Relaxed crystal structures

PrBiOSe2 (P4/nmm), relaxed in r2SCAN+rVV10:
{"group": "P4/nmm", "origin": 2, "cell": {"a": 4.101, "c": 14.638}, "sites": [["Pr", "2c", 0.25, 0.25, 0.0816], ["Bi", "2c", 0.25, 0.25, 0.6337], ["O", "2a", 0.75, 0.25, 0], ["Se", "2c", 0.25, 0.25, 0.3973], ["Se", "2c", 0.25, 0.25, 0.8135]]}

LaCuOSe (P4/nmm), relaxed in r2SCAN+rVV10:
{"group": "P4/nmm", "origin": 2, "cell": {"a": 4.043, "c": 8.731}, "sites": [["La", "2c", 0.25, 0.25, 0.1416], ["Cu", "2b", 0.75, 0.25, 0.5], ["O", "2a", 0.75, 0.25, 0], ["Se", "2c", 0.25, 0.25, 0.6677]]}

YCuOSe (P4/nmm), relaxed in r2SCAN+rVV10:
{"group": "P4/nmm", "origin": 2, "cell": {"a": 3.862, "c": 8.669}, "sites": [["Y", "2c", 0.25, 0.25, 0.129], ["Cu", "2b", 0.75, 0.25, 0.5], ["O", "2a", 0.75, 0.25, 0], ["Se", "2c", 0.25, 0.25, 0.6822]]}

LuCuOSe (P4/nmm), relaxed in r2SCAN+rVV10:
{"group": "P4/nmm", "origin": 2, "cell": {"a": 3.797, "c": 8.662}, "sites": [["Lu", "2c", 0.25, 0.25, 0.1271], ["Cu", "2b", 0.75, 0.25, 0.5], ["O", "2a", 0.75, 0.25, 0], ["Se", "2c", 0.25, 0.25, 0.6868]]}

YCuOSe (R-3m), relaxed in r2SCAN+rVV10:
{"group": "R-3m", "cell": {"a": 3.865, "c": 30.618}, "sites": [["Y", "6c", 0, 0, 0.3792], ["Cu", "6c", 0, 0, 0.1904], ["O", "6c", 0, 0, 0.3057], ["Se", "6c", 0, 0, 0.1101]]}

La2O2Se (P-3m1), relaxed in r2SCAN+rVV10:
{"group": "P-3m1", "cell": {"a": 4.079, "c": 7.145}, "sites": [["La", "2d", "1/3", "2/3", 0.2881], ["O", "2d", "1/3", "2/3", 0.624], ["Se", "1a", 0, 0, 0]]}

ThOSe (P4/nmm), relaxed in optB86b-vdW:
{"group": "P4/nmm", "origin": 2, "cell": {"a": 4.025, "c": 7.051}, "sites": [["Th", "2c", 0.25, 0.25, 0.1882], ["O", "2a", 0.75, 0.25, 0], ["Se", "2c", 0.25, 0.25, 0.6364]]}

ZrOSe (P4/nmm), relaxed in optB86b-vdW:
{"group": "P4/nmm", "origin": 2, "cell": {"a": 3.672, "c": 6.641}, "sites": [["Zr", "2c", 0.25, 0.25, 0.1848], ["O", "2a", 0.75, 0.25, 0], ["Se", "2c", 0.25, 0.25, 0.6286]]}

Th3O4Se2 (I4/mmm), relaxed in r2SCAN+rVV10:
{"group": "I4/mmm", "cell": {"a": 3.992, "c": 19.841}, "sites": [["Th", "2a", 0, 0, 0], ["Th", "4e", 0, 0, 0.3619], ["O", "8g", 0, 0.5, 0.0694], ["Se", "4e", 0, 0, 0.2006]]}

ThZrO2Se2 (P4mm), relaxed in optB86b-vdW:
{"group": "P4mm", "cell": {"a": 3.853, "c": 6.904}, "sites": [["Th", "1a", 0, 0, 0], ["Zr", "1b", 0.5, 0.5, 0.3708], ["O", "2c", 0.5, 0, 0.1971], ["Se", "1a", 0, 0, 0.5432], ["Se", "1b", 0.5, 0.5, 0.7994]]}

HfOSe (P4/nmm), relaxed in r2SCAN+rVV10:
{"group": "P4/nmm", "origin": 2, "cell": {"a": 3.624, "c": 6.654}, "sites": [["Hf", "2c", 0.25, 0.25, 0.1837], ["O", "2a", 0.75, 0.25, 0], ["Se", "2c", 0.25, 0.25, 0.6322]]}

La2PdO2Se2 (Immm), relaxed in optB86b-vdW:
{"group": "Immm", "cell": {"a": 3.922, "b": 4.212, "c": 17.326}, "sites": [["La", "4i", 0, 0, 0.321], ["Pd", "2b", 0, 0.5, 0.5], ["O", "4j", 0.5, 0, 0.2445], ["Se", "4i", 0, 0, 0.0896]]}

ThOSe (P4/nmm), relaxed in r2SCAN+rVV10:
{"group": "P4/nmm", "origin": 2, "cell": {"a": 4.031, "c": 7.048}, "sites": [["Th", "2c", 0.25, 0.25, 0.1881], ["O", "2a", 0.75, 0.25, 0], ["Se", "2c", 0.25, 0.25, 0.6381]]}
